Relaxed structures from a DFT study of TaN (P-6m2); WC-type structure, in shear on (10-10) along [0001]

They can include metastable forms, forms that only their symmetry keeps from distorting, and reference structures, such as a clean host or a free molecule. Many lattices were held, and may come from another functional.

The crystal (TaN), relaxed in r2SCAN with its shear strain held at 1.4% and its other strains free:
{"group": "Cm", "cell": {"a": 5.086, "b": 2.936, "c": 2.885, "beta": 90.8}, "sites": [["N", "2a", 0.3333, 0, 0.5], ["Ta", "2a", 0.5, 0.5, 0]]}

The crystal (TaN), relaxed in r2SCAN with its shear strain held at 3.5% and its other strains free:
{"group": "Cm", "cell": {"a": 5.094, "b": 2.935, "c": 2.885, "beta": 92.0}, "sites": [["N", "2a", 0.3335, 0, 0.4999], ["Ta", "2a", 0.4998, 0.5, 0.0001]]}

The crystal (TaN), relaxed in r2SCAN with its shear strain held at 7% and its other strains free:
{"group": "Cm", "cell": {"a": 5.12, "b": 2.933, "c": 2.888, "beta": 93.99}, "sites": [["N", "2a", 0.3342, 0, 0.4994], ["Ta", "2a", 0.4991, 0.5, 0.0006]]}

The crystal (TaN), relaxed in r2SCAN with its shear strain held at 10.5% and its other strains free:
{"group": "Cm", "cell": {"a": 5.164, "b": 2.928, "c": 2.893, "beta": 95.93}, "sites": [["N", "2a", 0.3358, 0, 0.4974], ["Ta", "2a", 0.4976, 0.5, 0.0026]]}

The crystal (TaN), relaxed in r2SCAN with its shear strain held at 14% and its other strains free:
{"group": "Cm", "cell": {"a": 5.223, "b": 2.921, "c": 2.9, "beta": 97.83}, "sites": [["N", "2a", 0.3385, 0, 0.4935], ["Ta", "2a", 0.4948, 0.5, 0.0065]]}

The crystal (TaN), relaxed in r2SCAN with its shear strain held at 17.5% and its other strains free:
{"group": "Cm", "cell": {"a": 5.298, "b": 2.91, "c": 2.913, "beta": 99.67}, "sites": [["N", "2a", 0.1577, 0.5, 0.5126], ["Ta", "2a", 0.009, 0, 0.9874]]}

The crystal (TaN), relaxed in r2SCAN with its shear strain held at 21% and its other strains free:
{"group": "Cm", "cell": {"a": 5.372, "b": 2.901, "c": 2.928, "beta": 101.46}, "sites": [["N", "2a", 0.154, 0.5, 0.5185], ["Ta", "2a", 0.0127, 0, 0.9815]]}

The crystal (TaN), relaxed in r2SCAN with its shear strain held at 12.25% and its other strains free:
{"group": "Cm", "cell": {"a": 5.191, "b": 2.925, "c": 2.896, "beta": 96.89}, "sites": [["N", "2a", 0.337, 0, 0.4956], ["Ta", "2a", 0.4963, 0.5, 0.0044]]}

The crystal (TaN), relaxed in r2SCAN with its shear strain held at 15.45% and its other strains free:
{"group": "Cm", "cell": {"a": 5.254, "b": 2.916, "c": 2.905, "beta": 98.6}, "sites": [["N", "2a", 0.3401, 0, 0.4909], ["Ta", "2a", 0.4932, 0.5, 0.0091]]}

The crystal (TaN), relaxed in PBEsol with its shear strain held at 1.4% and its other strains free:
{"group": "Cm", "cell": {"a": 5.068, "b": 2.925, "c": 2.872, "beta": 90.8}, "sites": [["N", "2a", 0.3334, 0, 0.5], ["Ta", "2a", 0.5, 0.5, 0]]}

The crystal (TaN), relaxed in PBEsol with its shear strain held at 3.5% and its other strains free:
{"group": "Cm", "cell": {"a": 5.075, "b": 2.925, "c": 2.873, "beta": 92.0}, "sites": [["N", "2a", 0.3335, 0, 0.4999], ["Ta", "2a", 0.4998, 0.5, 0.0001]]}

The crystal (TaN), relaxed in PBEsol with its shear strain held at 7% and its other strains free:
{"group": "Cm", "cell": {"a": 5.101, "b": 2.922, "c": 2.875, "beta": 93.99}, "sites": [["N", "2a", 0.3343, 0, 0.4994], ["Ta", "2a", 0.4991, 0.5, 0.0006]]}

The crystal (TaN), relaxed in PBEsol with its shear strain held at 10.5% and its other strains free:
{"group": "Cm", "cell": {"a": 5.145, "b": 2.918, "c": 2.879, "beta": 95.93}, "sites": [["N", "2a", 0.3358, 0, 0.4973], ["Ta", "2a", 0.4975, 0.5, 0.0027]]}

The crystal (TaN), relaxed in PBEsol with its shear strain held at 17.5% and its other strains free:
{"group": "Cm", "cell": {"a": 5.282, "b": 2.9, "c": 2.897, "beta": 99.66}, "sites": [["N", "2a", 0.3425, 0, 0.4868], ["Ta", "2a", 0.4908, 0.5, 0.0132]]}

The crystal (TaN), relaxed in PBEsol with its shear strain held at 12.25% and its other strains free:
{"group": "Cm", "cell": {"a": 5.174, "b": 2.914, "c": 2.882, "beta": 96.89}, "sites": [["N", "2a", 0.3371, 0, 0.4954], ["Ta", "2a", 0.4962, 0.5, 0.0046]]}

The crystal (TaN), relaxed in PBEsol with its shear strain held at 14% and its other strains free:
{"group": "Cm", "cell": {"a": 5.208, "b": 2.91, "c": 2.886, "beta": 97.83}, "sites": [["N", "2a", 0.3387, 0, 0.493], ["Ta", "2a", 0.4946, 0.5, 0.007]]}

The crystal (TaN), relaxed in PBEsol with its shear strain held at 15.03% and its other strains free:
{"group": "Cm", "cell": {"a": 5.229, "b": 2.907, "c": 2.889, "beta": 98.37}, "sites": [["N", "2a", 0.3398, 0, 0.4913], ["Ta", "2a", 0.4935, 0.5, 0.0087]]}

The crystal (TaN), relaxed in RPBE with its shear strain held at 1.4% and its other strains free:
{"group": "Cm", "cell": {"a": 5.135, "b": 2.964, "c": 2.913, "beta": 90.8}, "sites": [["N", "2a", 0.3333, 0, 0.5], ["Ta", "2a", 0.5, 0.5, 0]]}

The crystal (TaN), relaxed in RPBE with its shear strain held at 3.5% and its other strains free:
{"group": "Cm", "cell": {"a": 5.142, "b": 2.964, "c": 2.914, "beta": 92.0}, "sites": [["N", "2a", 0.3335, 0, 0.4999], ["Ta", "2a", 0.4998, 0.5, 0.0001]]}

The crystal (TaN), relaxed in RPBE with its shear strain held at 7% and its other strains free:
{"group": "Cm", "cell": {"a": 5.169, "b": 2.961, "c": 2.917, "beta": 93.99}, "sites": [["N", "2a", 0.3343, 0, 0.4994], ["Ta", "2a", 0.499, 0.5, 0.0006]]}

The crystal (TaN), relaxed in RPBE with its shear strain held at 10.5% and its other strains free:
{"group": "Cm", "cell": {"a": 5.215, "b": 2.956, "c": 2.922, "beta": 95.93}, "sites": [["N", "2a", 0.3359, 0, 0.4972], ["Ta", "2a", 0.4974, 0.5, 0.0028]]}

The crystal (TaN), relaxed in RPBE with its shear strain held at 14% and its other strains free:
{"group": "Cm", "cell": {"a": 5.278, "b": 2.947, "c": 2.93, "beta": 97.83}, "sites": [["N", "2a", 0.339, 0, 0.4926], ["Ta", "2a", 0.4944, 0.5, 0.0074]]}

The crystal (TaN), relaxed in RPBE with its shear strain held at 17.5% and its other strains free:
{"group": "Cm", "cell": {"a": 5.352, "b": 2.937, "c": 2.943, "beta": 99.66}, "sites": [["N", "2a", 0.1573, 0.5, 0.5135], ["Ta", "2a", 0.0094, 0, 0.9865]]}

The crystal (TaN), relaxed in RPBE with its shear strain held at 12.25% and its other strains free:
{"group": "Cm", "cell": {"a": 5.244, "b": 2.952, "c": 2.925, "beta": 96.89}, "sites": [["N", "2a", 0.3373, 0, 0.4952], ["Ta", "2a", 0.496, 0.5, 0.0048]]}

The crystal (TaN), relaxed in RPBE with its shear strain held at 15.03% and its other strains free:
{"group": "Cm", "cell": {"a": 5.299, "b": 2.944, "c": 2.933, "beta": 98.37}, "sites": [["N", "2a", 0.3401, 0, 0.4908], ["Ta", "2a", 0.4933, 0.5, 0.0092]]}
